Relaxed point defects in CsN3H12Sn4Cl12 (P1)

Each is one defect in a periodic cell, named by the atoms that it adds and removes. Nearby atoms may have rearranged, and its site needn't be the most stable one. Unless it was free, the lattice is the bulk crystal's, which may come from another functional.

S in place of one Cl atom (Cl23Cs2H24N6SSn8, charge -1), relaxed in r2SCAN+rVV10:
64
Lattice="-8.3005 0.134 -6.9059 8.4725 0.0375 -7.0642 0.0798 -11.1247 0.1238" pbc="T T T"
H 0.4 -3.438 -13.39
H 0.352 -1.774 -13.44
H 0.563 -8.152 -12.848
H 3.812 -1.746 -10.892
Cl 0.024 -8.316 -10.8
Sn 0.092 -0.034 -10.502
Sn 0.197 -5.18 -10.44
H 2.428 -2.615 -10.358
N 3.486 -2.606 -10.429
S 0.316 -2.671 -10.086
Cs 4.869 -8.181 -9.933
Cs -3.285 -8.134 -9.859
H 3.885 -2.653 -9.481
H -4.399 -2.589 -9.382
Cl 2.424 -10.597 -9.154
Cl 2.479 -5.716 -9.235
Cl -1.072 -10.703 -8.063
Cl -1.033 -5.706 -8.111
H -0.101 -2.667 -8.051
H 0.341 -9.032 -7.611
H 0.409 -7.342 -7.58
Cl 4.851 -2.875 -7.401
Cl -3.606 -2.796 -7.298
H 1.779 -8.264 -7.156
N 0.751 -8.211 -7.132
N -0.242 -2.668 -6.996
Sn 4.205 0.059 -6.959
Sn 4.331 -5.393 -6.898
N 8.188 -2.765 -6.872
Sn -4.059 -11.009 -6.79
N -7.595 -8.157 -6.78
H -6.566 -8.207 -6.802
Sn -3.982 -5.361 -6.843
H -1.249 -2.7 -6.795
H 0.238 -3.492 -6.613
H 7.198 -2.788 -6.603
H 0.192 -1.817 -6.616
Cl 3.914 -8.477 -6.316
Cl -4.334 -8.392 -6.286
H 0.443 -8.228 -6.145
Cl -6.283 -4.857 -5.796
Cl 2.099 -4.774 -5.803
Cl 1.999 -0.552 -5.822
Cl -6.406 -0.409 -5.828
Cl 5.418 -5.077 -4.553
Cl 5.331 -0.276 -4.638
Cl -3.059 -0.222 -4.614
Cl -2.955 -5.042 -4.524
Cl -0.264 -8.428 -4.032
H -4.661 -3.465 -3.89
H 3.962 -3.515 -3.946
H 3.932 -1.83 -3.905
Sn 0.126 -5.523 -3.513
H 2.543 -2.716 -3.473
N 3.574 -2.691 -3.455
Sn 0.081 -10.993 -3.434
Cl 0.354 -2.883 -2.935
Cl 2.256 -10.41 -2.251
Cl 2.313 -6.057 -2.349
Cl -1.112 -5.884 -1.254
Cl -1.169 -10.649 -1.181
H -0.208 -2.836 -0.842
H 0.306 -9.102 -0.374
H 0.378 -7.422 -0.321

S in place of one Cl atom (Cl23Cs2H24N6SSn8, charge +1), loosely relaxed in r2SCAN+rVV10:
64
Lattice="-8.3005 0.134 -6.9059 8.4725 0.0375 -7.0642 0.0798 -11.1247 0.1238" pbc="T T T"
H 0.263 -3.406 -13.569
H 0.004 -1.748 -13.554
H 0.516 -8.276 -12.948
Cl 1.573 -0.293 -12.545
Cl -1.978 -0.525 -11.6
Cl 0.062 -8.872 -10.705
Sn 0.153 -4.987 -10.557
N 3.761 -2.616 -10.455
H 2.723 -2.562 -10.396
Sn 0.08 -0.178 -10.311
Cs -3.428 -8.15 -9.906
S 0.639 -2.476 -9.733
H 4.13 -2.702 -9.496
Cl 2.33 -5.596 -9.381
H -4.378 -2.614 -9.437
Cl 2.493 -10.588 -9.11
Cl -1.063 -5.6 -8.344
Cl -1.008 -10.772 -8.07
H -0.054 -2.603 -7.666
H 0.393 -8.873 -7.621
H 0.437 -7.185 -7.571
Cl -3.492 -2.763 -7.386
Cl 4.712 -2.861 -7.337
Sn 4.226 -11.033 -7.086
N 0.76 -8.055 -7.114
H 1.79 -8.096 -7.08
H -6.707 -8.166 -6.985
Sn 4.3 -5.406 -6.973
N 7.991 -2.775 -7.05
N -7.732 -8.168 -6.878
Sn -4.029 -5.245 -6.888
H 6.985 -2.916 -6.872
Sn -4.43 -11.012 -6.612
N -0.134 -2.708 -6.629
Cl 3.961 -8.51 -6.436
H 0.379 -3.561 -6.352
H -1.123 -2.766 -6.365
Cl -4.506 -8.442 -6.326
H 0.326 -1.9 -6.191
H 0.405 -8.091 -6.142
Cl 2.05 -4.985 -5.816
Cl -6.271 -4.582 -5.797
Cl 2.259 -0.549 -5.683
Cl 5.397 -5.169 -4.663
Cl -2.865 -4.966 -4.605
Cl -3.186 -0.074 -4.576
Cl -0.244 -8.423 -4.056
H 3.933 -3.633 -3.958
H 3.713 -1.964 -4.017
H -4.414 -3.482 -3.925
H -4.326 -1.8 -3.826
Sn 0.024 -10.969 -3.5
Sn 0.105 -5.532 -3.486
N 3.516 -2.814 -3.48
H 2.49 -2.925 -3.408
Cl 0.301 -2.874 -3.079
Cs -3.585 -8.022 -2.971
Cl 2.3 -5.99 -2.288
Cl 2.164 -10.466 -2.186
Cl -1.274 -10.632 -1.316
Cl -1.166 -5.839 -1.211
H -0.323 -2.799 -1.01
H 0.16 -9.085 -0.511
H 0.166 -7.411 -0.312

S in place of one Cl atom (Cl23Cs2H24N6SSn8, atomic moments summing to 0.7 μB), loosely relaxed in r2SCAN+rVV10:
64
Lattice="-8.3005 0.134 -6.9059 8.4725 0.0375 -7.0642 0.0798 -11.1247 0.1238" pbc="T T T"
H 0.306 -1.776 -13.456
H 0.332 -3.442 -13.406
H 0.522 -8.189 -12.892
H 3.787 -1.744 -10.908
Cl -0.025 -8.503 -10.771
H 2.374 -2.615 -10.479
N 3.421 -2.603 -10.47
Sn 0.066 0.039 -10.378
Sn 0.157 -5.165 -10.34
S 0.115 -2.646 -10.293
Cs 4.869 -8.166 -9.935
Cs -3.407 -8.159 -9.849
H 3.751 -2.645 -9.495
H -4.323 -2.615 -9.394
Cl 2.377 -5.77 -9.247
Cl 2.38 -10.645 -9.098
Cl -1.111 -10.7 -8.05
Cl -1.094 -5.72 -8.146
H -0.052 -2.652 -8.065
H 0.402 -9.003 -7.565
H 0.465 -7.319 -7.512
Cl 4.79 -2.851 -7.418
Cl -3.757 -2.808 -7.24
N 0.782 -8.189 -7.056
H 1.814 -8.238 -7.028
Sn 4.358 -5.393 -6.963
N -0.058 -2.636 -7.01
H -6.628 -8.208 -6.857
N 8.152 -2.763 -6.912
Sn 4.347 -11.058 -6.85
N -7.657 -8.158 -6.818
Sn -4.096 -5.357 -6.779
Sn -4.199 -11.005 -6.716
H 0.468 -3.457 -6.668
H 7.151 -2.776 -6.685
H -1.025 -2.656 -6.673
H 0.428 -1.787 -6.678
Cl 3.969 -8.463 -6.346
Cl -4.416 -8.4 -6.259
H 0.423 -8.22 -6.085
Cl 2.142 -4.82 -5.79
Cl -6.442 -4.985 -5.728
Cl 2.115 -0.535 -5.731
Cl -6.587 -0.294 -5.727
Cl 5.525 -5.185 -4.656
Cl 5.563 -0.258 -4.712
Cl -3.171 -0.214 -4.559
Cl -3.056 -5.02 -4.465
Cl -0.278 -8.452 -4.015
H 4.122 -3.536 -3.962
H -4.679 -3.465 -3.899
H 4.116 -1.853 -3.916
H 2.697 -2.711 -3.578
Sn 0.114 -5.486 -3.495
N 3.723 -2.707 -3.49
Sn 0.04 -10.999 -3.441
Cl 0.444 -2.906 -2.949
Cl 2.301 -6.032 -2.337
Cl 2.198 -10.435 -2.208
Cl -1.226 -10.643 -1.202
Cl -1.129 -5.852 -1.245
H -0.199 -2.837 -0.877
H 0.232 -9.086 -0.431
H 0.306 -7.405 -0.317
